Relaxed structures from a DFT study of Mn at the coincidence interface of Mo(110) with β-Si3N4(0001)

They can include metastable forms and reference structures, such as a clean host or a free molecule. Learned potentials proposed many of the starting structures, and made any amorphous part.

A periodic cell (MnMo89N64Si48, net moment 3 μB), relaxed in r2SCAN with the first 43 atoms held:
202
Lattice="0 7.7175 0 -13.6428 0 0 -1.589 -1.1952 25.0863" pbc="T T T"
Mo -8.42 0.877 0.298
Mo -11.044 1.123 0.42
Mo -5.679 1.087 0.377
Mo -12.134 3.573 0.398
Mo -6.43 3.648 0.365
Mo -1.152 3.65 0.389
Mo -9.145 3.692 0.401
Mo -12.894 6.326 0.419
Mo -1.97 6.362 0.403
Mo -0.095 1.065 0.539
Mo -3.803 3.901 0.468
Mo -4.747 6.328 0.488
Mo -2.956 1.171 0.599
Mo -10.226 6.048 0.669
Mo -7.429 6.262 0.733
N -11.529 1.501 22.033
N -2.222 1.028 22.066
N -6.637 1.457 22.091
Si -14.833 2.458 22.116
N -9.056 4.964 22.099
N -4.761 5.199 22.065
N -13.46 5.405 22.12
Si -10.848 -0.092 22.189
Si -8.401 1.648 22.213
Si -4.013 3.615 22.18
N -2.261 3.849 22.215
Si -1.586 5.47 22.223
Si -7.99 6.339 22.232
N -9.079 0.025 22.329
N -4.514 -0.034 23.431
Si -12.052 2.371 23.426
N -13.751 2.521 23.428
Si -2.784 0.249 23.51
Si -5.623 1.343 23.496
Si -12.49 5.491 23.542
Si -5.175 6.053 23.508
N -11.491 -0.788 23.635
N -8.998 2.539 23.582
N -4.45 2.666 23.573
N -11.335 4.028 23.596
Si -9.538 4.213 23.588
N -6.906 6.341 23.62
N -2.11 6.243 23.74
Mo -10.159 2.357 2.58
Mo -7.412 2.402 2.603
Mo -0.171 4.975 2.607
Mo -11.985 7.516 2.648
Mo -6.504 -0.106 2.72
Mo -12.906 2.393 2.699
Mo -4.704 2.44 2.673
Mo -1.973 2.444 2.661
Mo -11.082 4.912 2.687
Mo -8.318 4.925 2.748
Mo -5.595 4.968 2.726
Mo -2.883 5.01 2.679
Mo -9.25 7.549 2.683
Mo -1.072 7.536 2.672
Mo -3.809 7.556 2.682
Mo -13.806 1.115 4.902
Mo -11.075 1.104 4.898
Mo -8.363 1.11 4.887
Mo -5.609 1.12 4.89
Mo -2.884 1.118 4.907
Mo -11.996 3.666 4.899
Mo -9.257 3.663 4.894
Mo -6.52 3.676 4.91
Mo -3.779 3.692 4.913
Mo -1.067 3.699 4.914
Mo -12.895 6.252 4.898
Mo -10.18 6.25 4.908
Mo -7.438 6.257 4.92
Mo -4.709 6.255 4.916
Mo -1.974 6.263 4.913
Mo -11.995 -0.176 7.13
Mo -9.259 -0.173 7.119
Mo -6.524 -0.171 7.135
Mo -3.777 -0.169 7.146
Mo -1.074 -0.158 7.136
Mo -12.897 2.405 7.138
Mo -10.18 2.396 7.123
Mo -7.427 2.405 7.117
Mo -4.694 2.408 7.12
Mo -1.979 2.417 7.143
Mo -11.083 4.959 7.132
Mo -8.357 4.971 7.119
Mo -5.596 4.978 7.139
Mo -13.81 4.97 7.159
Mo -2.882 4.992 7.155
Mo -11.083 1.134 9.335
Mo -8.337 1.127 9.317
Mo -5.628 1.05 9.314
Mo -9.257 3.673 9.338
Mo -6.533 3.698 9.292
Mo -7.429 6.236 9.346
Mo -12.885 6.271 9.34
Mo -2.91 1.09 9.362
Mo -13.84 1.164 9.368
Mo -11.999 3.697 9.443
Mo -3.789 3.696 9.388
Mo -1.087 3.693 9.41
Mo -10.165 6.227 9.365
Mo -4.738 6.25 9.413
Mo -1.995 6.254 9.442
Mo -9.19 -0.132 11.404
Mo -4.758 2.421 11.375
Mo -12.041 -0.166 11.47
Mo -1.081 -0.155 11.546
Mo -7.397 2.425 11.488
Mo -8.304 4.847 11.535
Mo -6.495 -0.097 11.618
Mo -12.898 2.31 11.589
Mo -10.194 2.334 11.596
Mn -13.534 5.012 11.588
Mo -5.636 5.038 11.639
Mo -2.9 5.023 11.647
Mo -10.877 5.062 11.649
Mo -2.098 2.29 11.713
Mo -3.804 -0.065 11.764
N -2.359 0.687 13.132
N -2.322 3.675 13.33
N -6.778 1.33 13.442
N -11.547 1.401 13.361
Si -4.075 3.52 13.495
N -9.174 4.991 13.503
N -4.639 5.183 13.5
Si -1.298 6.107 13.452
Si -10.893 -0.309 13.574
Si -8.517 1.592 13.576
Si -14.268 3.335 13.569
Si -8.017 6.322 13.562
N -9.161 -0.044 13.657
N -13.622 4.989 13.751
N -4.589 0.008 14.707
Si -2.826 0.246 14.797
Si -5.688 1.398 14.825
N -11.355 3.839 14.847
Si -12.037 2.215 14.858
Si -9.61 4.07 14.895
Si -5.244 6.09 14.853
N -13.777 2.463 14.977
N -8.901 2.477 15.008
N -4.593 2.764 14.965
Si -12.427 5.205 15.006
N -7.007 6.248 14.976
N -2.007 6.432 14.981
N -11.445 6.65 15.027
N -2.319 1.078 16.277
N -11.584 1.393 16.342
N -6.617 1.425 16.336
Si -1.221 2.453 16.326
N -2.269 3.877 16.277
N -4.768 5.275 16.337
Si -10.851 -0.203 16.425
N -9.091 -0.013 16.396
Si -8.376 1.604 16.412
Si -4.036 3.667 16.352
N -9.111 4.895 16.37
N -13.425 5.289 16.437
Si -1.542 5.484 16.369
Si -8.034 6.287 16.402
N -4.561 0.012 17.733
Si -2.803 0.209 17.74
Si -5.609 1.431 17.767
Si -12.109 2.264 17.763
N -13.881 2.406 17.778
N -8.857 2.469 17.844
N -4.546 2.84 17.8
N -11.386 3.874 17.796
Si -9.619 4.062 17.813
Si -5.277 6.116 17.78
N -7.043 6.277 17.838
N -2.043 6.332 17.811
Si -12.43 5.294 17.857
N -11.363 6.7 17.872
N -2.285 1.029 19.199
N -11.601 1.437 19.213
N -6.594 1.461 19.224
Si -1.226 2.443 19.217
Si -4.03 3.67 19.25
N -2.27 3.866 19.236
N -4.792 5.262 19.223
Si -10.839 -0.154 19.293
N -9.079 0.022 19.318
Si -8.359 1.632 19.289
N -9.098 4.907 19.251
N -13.431 5.343 19.283
Si -1.561 5.48 19.273
Si -8.033 6.315 19.291
Si -2.798 0.19 20.646
Si -12.101 2.32 20.624
N -13.867 2.448 20.641
N -11.358 -0.965 20.747
N -4.56 0.002 20.675
Si -5.606 1.427 20.662
N -8.86 2.482 20.726
N -4.521 2.813 20.69
N -11.381 3.931 20.714
Si -9.603 4.087 20.703
Si -12.427 5.351 20.708
Si -5.278 6.104 20.668
N -7.036 6.309 20.729
N -2.072 6.304 20.729

A periodic cell (MnMo89N64Si48, net moment 3.1 μB), relaxed in r2SCAN with the first 43 atoms held:
202
Lattice="0 7.7175 0 -13.6428 0 0 -1.589 -1.1952 25.0863" pbc="T T T"
Mo -8.42 0.877 0.298
Mo -11.044 1.123 0.42
Mo -5.679 1.087 0.377
Mo -12.134 3.573 0.398
Mo -6.43 3.648 0.365
Mo -1.152 3.65 0.389
Mo -9.145 3.692 0.401
Mo -12.894 6.326 0.419
Mo -1.97 6.362 0.403
Mo -0.095 1.065 0.539
Mo -3.803 3.901 0.468
Mo -4.747 6.328 0.488
Mo -2.956 1.171 0.599
Mo -10.226 6.048 0.669
Mo -7.429 6.262 0.733
N -11.529 1.501 22.033
N -2.222 1.028 22.066
N -6.637 1.457 22.091
Si -14.833 2.458 22.116
N -9.056 4.964 22.099
N -4.761 5.199 22.065
N -13.46 5.405 22.12
Si -10.848 -0.092 22.189
Si -8.401 1.648 22.213
Si -4.013 3.615 22.18
N -2.261 3.849 22.215
Si -1.586 5.47 22.223
Si -7.99 6.339 22.232
N -9.079 0.025 22.329
N -4.514 -0.034 23.431
Si -12.052 2.371 23.426
N -13.751 2.521 23.428
Si -2.784 0.249 23.51
Si -5.623 1.343 23.496
Si -12.49 5.491 23.542
Si -5.175 6.053 23.508
N -11.491 -0.788 23.635
N -8.998 2.539 23.582
N -4.45 2.666 23.573
N -11.335 4.028 23.596
Si -9.538 4.213 23.588
N -6.906 6.341 23.62
N -2.11 6.243 23.74
Mo -10.155 2.357 2.578
Mo -7.41 2.401 2.602
Mo -0.171 4.975 2.605
Mo -11.984 7.516 2.645
Mo -6.5 -0.106 2.718
Mo -12.903 2.393 2.697
Mo -4.702 2.44 2.675
Mo -1.973 2.446 2.659
Mo -11.08 4.909 2.683
Mo -8.312 4.925 2.744
Mo -5.594 4.967 2.725
Mo -2.883 5.012 2.678
Mo -9.248 7.549 2.683
Mo -1.071 7.538 2.672
Mo -3.809 7.556 2.682
Mo -13.806 1.118 4.892
Mo -11.071 1.103 4.896
Mo -8.354 1.111 4.885
Mo -5.605 1.124 4.891
Mo -2.879 1.12 4.91
Mo -11.989 3.666 4.894
Mo -9.252 3.664 4.889
Mo -6.514 3.679 4.91
Mo -3.776 3.696 4.913
Mo -1.064 3.702 4.903
Mo -12.889 6.252 4.887
Mo -10.172 6.251 4.899
Mo -7.431 6.258 4.92
Mo -4.705 6.26 4.917
Mo -1.97 6.263 4.912
Mo -11.989 -0.176 7.122
Mo -9.248 -0.168 7.111
Mo -6.511 -0.168 7.143
Mo -3.775 -0.164 7.138
Mo -1.063 -0.172 7.132
Mo -12.895 2.403 7.128
Mo -10.16 2.395 7.108
Mo -7.415 2.41 7.118
Mo -4.695 2.413 7.122
Mo -1.979 2.413 7.14
Mo -11.077 4.962 7.119
Mo -8.349 4.977 7.115
Mo -5.587 4.987 7.139
Mo -13.804 4.969 7.152
Mo -2.878 4.989 7.161
Mo -11.076 1.128 9.324
Mo -8.328 1.129 9.315
Mo -5.607 1.056 9.326
Mo -2.883 1.108 9.347
Mo -9.248 3.679 9.332
Mo -6.537 3.713 9.289
Mo -7.422 6.24 9.344
Mo -12.876 6.255 9.333
Mo -13.833 1.165 9.367
Mo -11.952 3.665 9.382
Mo -3.782 3.711 9.396
Mo -1.066 3.708 9.395
Mo -10.16 6.234 9.351
Mo -1.99 6.279 9.426
Mo -4.717 6.252 9.453
Mo -9.163 -0.139 11.409
Mo -4.778 2.468 11.357
Mo -12.023 -0.129 11.469
Mo -7.399 2.43 11.486
Mo -13.591 4.973 11.509
Mo -1.041 -0.183 11.555
Mo -6.537 -0.077 11.629
Mo -10.19 2.337 11.589
Mo -12.894 2.37 11.582
Mo -8.32 4.84 11.551
Mo -10.964 5.058 11.598
Mo -2.119 2.249 11.721
Mo -2.861 4.96 11.653
Mo -5.654 5.057 11.665
Mn -3.737 -0.057 11.753
N -2.373 0.662 13.117
N -11.559 1.404 13.339
N -6.779 1.329 13.446
N -2.356 3.633 13.363
Si -4.099 3.505 13.507
N -9.149 4.981 13.515
N -4.668 5.174 13.506
Si -1.373 6.08 13.465
Si -10.895 -0.309 13.573
Si -8.52 1.596 13.579
Si -14.3 3.34 13.584
Si -8.017 6.327 13.575
N -9.166 -0.041 13.665
N -13.672 4.998 13.788
N -4.609 0.004 14.758
Si -2.857 0.246 14.791
Si -5.7 1.385 14.842
Si -12.046 2.218 14.848
N -11.368 3.846 14.839
Si -9.618 4.071 14.9
Si -5.251 6.09 14.868
N -13.785 2.455 14.973
N -8.914 2.475 15.012
N -4.613 2.756 14.977
Si -12.445 5.21 15.009
N -7.013 6.254 14.988
N -2.049 6.427 14.994
N -11.455 6.652 15.023
N -2.329 1.076 16.274
N -11.59 1.396 16.334
N -6.634 1.424 16.349
Si -1.231 2.446 16.326
N -2.278 3.872 16.283
N -4.777 5.266 16.346
Si -10.86 -0.202 16.423
N -9.102 -0.013 16.401
Si -8.388 1.604 16.418
Si -4.046 3.66 16.358
N -9.121 4.896 16.374
N -13.437 5.295 16.444
Si -1.558 5.482 16.376
Si -8.043 6.288 16.409
N -4.57 0.009 17.747
Si -2.812 0.208 17.74
Si -5.618 1.426 17.774
Si -12.116 2.264 17.759
N -13.887 2.403 17.776
N -8.869 2.47 17.849
N -4.552 2.834 17.807
N -11.394 3.876 17.795
Si -9.628 4.062 17.817
Si -5.283 6.113 17.786
N -7.05 6.276 17.843
N -2.053 6.331 17.817
Si -12.439 5.296 17.859
N -11.372 6.702 17.87
N -2.289 1.028 19.199
N -11.605 1.438 19.21
N -6.601 1.461 19.23
Si -1.23 2.442 19.217
N -2.274 3.864 19.239
N -4.797 5.259 19.227
Si -10.844 -0.153 19.292
N -9.084 0.022 19.32
Si -8.365 1.632 19.292
Si -4.034 3.667 19.253
N -9.104 4.908 19.253
N -13.436 5.344 19.286
Si -1.567 5.479 19.276
Si -8.039 6.315 19.295
Si -2.801 0.19 20.647
Si -12.103 2.32 20.623
N -13.869 2.447 20.64
N -11.36 -0.964 20.747
N -4.562 0.002 20.679
Si -5.607 1.426 20.664
N -8.864 2.482 20.729
N -4.522 2.811 20.693
N -11.384 3.931 20.715
Si -9.606 4.087 20.705
Si -12.429 5.351 20.708
Si -5.28 6.103 20.669
N -7.039 6.309 20.731
N -2.075 6.304 20.731

A periodic cell (MnMo89N64Si48, net moment 3.5 μB), relaxed in r2SCAN with the first 43 atoms held:
202
Lattice="0 7.7175 0 -13.6428 0 0 -1.589 -1.1952 25.0863" pbc="T T T"
Mo -8.42 0.877 0.298
Mo -11.044 1.123 0.42
Mo -5.679 1.087 0.377
Mo -12.134 3.573 0.398
Mo -6.43 3.648 0.365
Mo -1.152 3.65 0.389
Mo -9.145 3.692 0.401
Mo -12.894 6.326 0.419
Mo -1.97 6.362 0.403
Mo -0.095 1.065 0.539
Mo -3.803 3.901 0.468
Mo -4.747 6.328 0.488
Mo -2.956 1.171 0.599
Mo -10.226 6.048 0.669
Mo -7.429 6.262 0.733
N -11.529 1.501 22.033
N -2.222 1.028 22.066
N -6.637 1.457 22.091
Si -14.833 2.458 22.116
N -9.056 4.964 22.099
N -4.761 5.199 22.065
N -13.46 5.405 22.12
Si -10.848 -0.092 22.189
Si -8.401 1.648 22.213
Si -4.013 3.615 22.18
N -2.261 3.849 22.215
Si -1.586 5.47 22.223
Si -7.99 6.339 22.232
N -9.079 0.025 22.329
N -4.514 -0.034 23.431
Si -12.052 2.371 23.426
N -13.751 2.521 23.428
Si -2.784 0.249 23.51
Si -5.623 1.343 23.496
Si -12.49 5.491 23.542
Si -5.175 6.053 23.508
N -11.491 -0.788 23.635
N -8.998 2.539 23.582
N -4.45 2.666 23.573
N -11.335 4.028 23.596
Si -9.538 4.213 23.588
N -6.906 6.341 23.62
N -2.11 6.243 23.74
Mo -10.16 2.356 2.578
Mo -7.415 2.399 2.605
Mo -0.173 4.974 2.603
Mo -11.987 7.514 2.643
Mo -6.504 -0.108 2.718
Mo -12.907 2.39 2.699
Mo -4.708 2.438 2.675
Mo -1.978 2.446 2.656
Mo -11.083 4.908 2.684
Mo -8.316 4.922 2.746
Mo -5.599 4.965 2.725
Mo -2.886 5.01 2.678
Mo -9.253 7.546 2.683
Mo -1.075 7.536 2.672
Mo -3.814 7.555 2.679
Mo -13.815 1.113 4.885
Mo -11.077 1.097 4.9
Mo -8.36 1.109 4.88
Mo -5.614 1.119 4.89
Mo -2.89 1.116 4.908
Mo -11.997 3.662 4.896
Mo -9.261 3.661 4.89
Mo -6.522 3.672 4.91
Mo -3.789 3.691 4.909
Mo -1.073 3.695 4.907
Mo -12.899 6.247 4.888
Mo -10.179 6.248 4.901
Mo -7.444 6.254 4.923
Mo -4.716 6.254 4.916
Mo -1.981 6.261 4.906
Mo -12.007 -0.171 7.115
Mo -9.264 -0.182 7.122
Mo -6.529 -0.181 7.144
Mo -3.794 -0.17 7.137
Mo -1.076 -0.172 7.137
Mo -12.907 2.402 7.124
Mo -10.167 2.385 7.112
Mo -7.439 2.401 7.123
Mo -4.705 2.403 7.124
Mo -1.991 2.41 7.133
Mo -13.817 4.972 7.14
Mo -11.086 4.959 7.12
Mo -8.357 4.957 7.11
Mo -5.607 4.974 7.143
Mo -2.893 4.986 7.153
Mo -11.099 1.117 9.322
Mo -8.339 1.108 9.331
Mo -5.636 1.052 9.315
Mo -6.551 3.691 9.295
Mo -12.882 6.237 9.344
Mo -10.16 6.243 9.309
Mo -2.912 1.087 9.365
Mo -13.854 1.161 9.356
Mo -11.979 3.648 9.369
Mo -9.283 3.677 9.368
Mo -3.803 3.699 9.387
Mo -1.099 3.698 9.38
Mo -7.443 6.229 9.351
Mo -4.743 6.237 9.434
Mo -2.019 6.277 9.409
Mo -9.231 -0.176 11.413
Mo -4.766 2.432 11.366
Mo -1.05 -0.161 11.54
Mo -12.048 -0.11 11.463
Mo -7.415 2.403 11.502
Mo -13.701 4.992 11.462
Mo -6.498 -0.087 11.626
Mo -10.168 2.274 11.588
Mo -12.896 2.4 11.56
Mo -8.3 4.822 11.59
Mo -5.691 5.04 11.644
Mo -2.108 2.269 11.729
Mn -11.011 5.01 11.658
Mo -2.862 5.007 11.662
Mo -3.799 -0.073 11.76
N -2.346 0.678 13.139
N -11.558 1.407 13.344
N -2.36 3.651 13.362
N -6.796 1.324 13.454
Si -4.107 3.518 13.497
N -9.014 4.941 13.547
N -4.663 5.186 13.495
Si -1.337 6.113 13.471
Si -10.905 -0.294 13.566
Si -8.535 1.581 13.593
Si -14.298 3.363 13.579
Si -7.979 6.343 13.591
N -9.168 -0.061 13.67
N -13.655 5.01 13.78
N -4.586 0.02 14.711
Si -2.83 0.259 14.806
Si -5.699 1.398 14.834
Si -12.033 2.227 14.846
N -11.341 3.854 14.825
Si -9.586 4.069 14.909
Si -5.231 6.101 14.863
N -13.773 2.474 14.968
N -8.917 2.461 15.026
N -4.614 2.771 14.973
Si -12.429 5.21 15.003
N -6.982 6.287 15.007
N -2.028 6.44 14.999
N -11.44 6.65 15.017
N -2.316 1.088 16.281
N -11.585 1.397 16.331
N -6.622 1.427 16.348
Si -1.216 2.46 16.325
N -2.267 3.88 16.281
N -4.757 5.281 16.343
Si -10.85 -0.201 16.419
N -9.09 -0.015 16.407
Si -8.378 1.6 16.425
Si -4.036 3.669 16.355
N -9.098 4.895 16.382
N -13.423 5.294 16.44
Si -1.542 5.487 16.376
Si -8.026 6.292 16.416
N -4.558 0.016 17.736
Si -2.8 0.214 17.743
Si -5.608 1.434 17.773
Si -12.106 2.265 17.758
N -13.877 2.409 17.776
N -4.544 2.843 17.803
N -11.383 3.876 17.792
Si -9.616 4.062 17.82
Si -5.272 6.119 17.786
N -2.04 6.336 17.816
N -8.859 2.468 17.853
Si -12.428 5.297 17.857
N -7.037 6.28 17.85
N -11.363 6.704 17.867
N -2.282 1.032 19.201
N -11.6 1.438 19.209
N -6.593 1.463 19.228
Si -1.223 2.446 19.216
N -2.267 3.868 19.237
N -4.787 5.264 19.227
Si -10.837 -0.153 19.291
N -9.078 0.022 19.323
Si -8.358 1.631 19.295
Si -4.027 3.671 19.252
N -9.097 4.908 19.256
N -13.428 5.344 19.284
Si -1.558 5.482 19.276
Si -8.032 6.316 19.298
Si -2.797 0.191 20.647
Si -12.1 2.32 20.623
N -13.865 2.448 20.641
N -11.358 -0.964 20.746
N -4.558 0.004 20.676
Si -5.604 1.428 20.664
N -8.86 2.482 20.729
N -4.519 2.813 20.691
N -11.381 3.931 20.713
Si -9.603 4.087 20.705
Si -12.426 5.352 20.708
Si -5.276 6.105 20.67
N -7.034 6.31 20.733
N -2.071 6.306 20.73

A periodic cell (MnMo89N64Si48, net moment 2.4 μB), relaxed in r2SCAN with the first 43 atoms held:
202
Lattice="0 7.7175 0 -13.6428 0 0 -1.589 -1.1952 25.0863" pbc="T T T"
Mo -8.42 0.877 0.298
Mo -11.044 1.123 0.42
Mo -5.679 1.087 0.377
Mo -12.134 3.573 0.398
Mo -6.43 3.648 0.365
Mo -1.152 3.65 0.389
Mo -9.145 3.692 0.401
Mo -12.894 6.326 0.419
Mo -1.97 6.362 0.403
Mo -0.095 1.065 0.539
Mo -3.803 3.901 0.468
Mo -4.747 6.328 0.488
Mo -2.956 1.171 0.599
Mo -10.226 6.048 0.669
Mo -7.429 6.262 0.733
N -11.529 1.501 22.033
N -2.222 1.028 22.066
N -6.637 1.457 22.091
Si -14.833 2.458 22.116
N -9.056 4.964 22.099
N -4.761 5.199 22.065
N -13.46 5.405 22.12
Si -10.848 -0.092 22.189
Si -8.401 1.648 22.213
Si -4.013 3.615 22.18
N -2.261 3.849 22.215
Si -1.586 5.47 22.223
Si -7.99 6.339 22.232
N -9.079 0.025 22.329
N -4.514 -0.034 23.431
Si -12.052 2.371 23.426
N -13.751 2.521 23.428
Si -2.784 0.249 23.51
Si -5.623 1.343 23.496
Si -12.49 5.491 23.542
Si -5.175 6.053 23.508
N -11.491 -0.788 23.635
N -8.998 2.539 23.582
N -4.45 2.666 23.573
N -11.335 4.028 23.596
Si -9.538 4.213 23.588
N -6.906 6.341 23.62
N -2.11 6.243 23.74
Mo -10.155 2.358 2.579
Mo -7.409 2.402 2.604
Mo -0.17 4.976 2.605
Mo -11.984 7.517 2.646
Mo -6.499 -0.105 2.719
Mo -12.904 2.393 2.7
Mo -4.702 2.439 2.676
Mo -1.971 2.446 2.66
Mo -11.08 4.91 2.686
Mo -8.312 4.925 2.747
Mo -5.593 4.968 2.726
Mo -2.881 5.01 2.679
Mo -9.249 7.549 2.683
Mo -1.072 7.537 2.674
Mo -3.807 7.556 2.682
Mo -13.805 1.117 4.894
Mo -11.073 1.103 4.901
Mo -8.354 1.111 4.885
Mo -5.603 1.121 4.894
Mo -2.878 1.12 4.913
Mo -11.992 3.669 4.897
Mo -9.252 3.665 4.891
Mo -6.511 3.676 4.914
Mo -3.775 3.694 4.913
Mo -1.066 3.699 4.912
Mo -12.892 6.252 4.892
Mo -10.172 6.252 4.901
Mo -7.431 6.257 4.919
Mo -4.704 6.256 4.917
Mo -1.97 6.265 4.915
Mo -11.995 -0.173 7.125
Mo -9.246 -0.17 7.113
Mo -6.513 -0.168 7.14
Mo -3.773 -0.167 7.145
Mo -1.067 -0.164 7.142
Mo -12.902 2.407 7.137
Mo -10.161 2.396 7.108
Mo -7.419 2.411 7.117
Mo -4.684 2.409 7.13
Mo -1.974 2.416 7.146
Mo -11.08 4.965 7.125
Mo -8.348 4.973 7.116
Mo -5.583 4.981 7.146
Mo -13.805 4.973 7.154
Mo -2.874 4.991 7.162
Mo -11.076 1.13 9.321
Mo -8.328 1.126 9.318
Mo -5.622 1.061 9.314
Mo -9.248 3.679 9.334
Mo -6.53 3.704 9.297
Mo -7.421 6.239 9.35
Mo -12.88 6.262 9.341
Mo -2.904 1.097 9.392
Mo -13.839 1.175 9.382
Mo -11.955 3.672 9.38
Mo -3.773 3.699 9.4
Mo -1.072 3.703 9.426
Mo -10.162 6.235 9.351
Mo -4.724 6.252 9.418
Mo -1.986 6.274 9.433
Mo -9.184 -0.142 11.4
Mo -4.781 2.418 11.367
Mo -12.023 -0.118 11.479
Mo -7.411 2.421 11.493
Mo -8.31 4.841 11.55
Mo -13.576 4.995 11.515
Mo -6.477 -0.089 11.624
Mo -1.053 -0.148 11.577
Mo -12.859 2.383 11.564
Mo -10.181 2.351 11.586
Mo -5.645 5.049 11.65
Mo -10.955 5.055 11.608
Mo -3.793 -0.064 11.71
Mo -2.88 5.009 11.656
Mn -2.172 2.228 11.864
N -2.377 0.664 13.125
N -11.548 1.399 13.343
N -2.349 3.609 13.295
N -6.787 1.323 13.448
Si -14.282 3.321 13.535
Si -4.104 3.496 13.501
N -9.158 4.982 13.513
N -4.66 5.155 13.517
Si -1.365 6.076 13.465
Si -10.894 -0.315 13.575
Si -8.525 1.589 13.582
Si -8.018 6.322 13.572
N -9.165 -0.047 13.658
N -13.676 4.993 13.79
N -4.609 -0.003 14.727
Si -2.855 0.247 14.798
Si -5.703 1.384 14.836
Si -12.051 2.212 14.843
N -11.371 3.841 14.839
Si -9.622 4.067 14.899
Si -5.252 6.078 14.862
N -13.792 2.449 14.953
N -8.916 2.472 15.013
N -4.607 2.747 14.977
Si -12.448 5.204 15.009
N -7.014 6.247 14.985
N -2.043 6.432 14.993
N -11.456 6.646 15.024
N -2.331 1.077 16.275
N -11.595 1.393 16.331
N -6.633 1.419 16.346
Si -1.23 2.449 16.312
N -2.279 3.873 16.268
N -4.778 5.265 16.346
Si -10.863 -0.204 16.422
N -9.103 -0.016 16.398
Si -8.389 1.601 16.417
Si -4.046 3.658 16.355
N -9.122 4.893 16.373
N -13.438 5.291 16.444
Si -1.557 5.481 16.373
Si -8.044 6.285 16.407
N -4.569 0.008 17.738
Si -2.811 0.207 17.74
Si -5.618 1.426 17.772
Si -12.117 2.263 17.756
N -13.889 2.404 17.767
N -8.868 2.467 17.848
N -4.551 2.834 17.805
N -11.395 3.873 17.795
Si -9.629 4.06 17.816
Si -5.285 6.111 17.784
N -7.051 6.275 17.841
N -2.053 6.329 17.814
Si -12.439 5.294 17.859
N -11.372 6.7 17.87
N -2.288 1.027 19.198
N -11.608 1.437 19.208
N -6.6 1.459 19.228
Si -1.23 2.442 19.212
N -2.274 3.864 19.234
N -4.797 5.259 19.226
Si -10.845 -0.154 19.291
N -9.085 0.021 19.319
Si -8.364 1.63 19.292
Si -4.034 3.667 19.251
N -9.104 4.906 19.252
N -13.436 5.342 19.286
Si -1.566 5.478 19.275
Si -8.039 6.314 19.294
Si -2.8 0.19 20.646
Si -12.104 2.319 20.622
N -13.87 2.447 20.638
N -11.36 -0.964 20.747
N -4.562 0.002 20.677
Si -5.607 1.426 20.663
N -8.863 2.482 20.729
N -4.522 2.811 20.692
N -11.384 3.93 20.714
Si -9.606 4.086 20.704
Si -12.429 5.351 20.708
Si -5.28 6.103 20.669
N -7.039 6.309 20.73
N -2.075 6.304 20.73
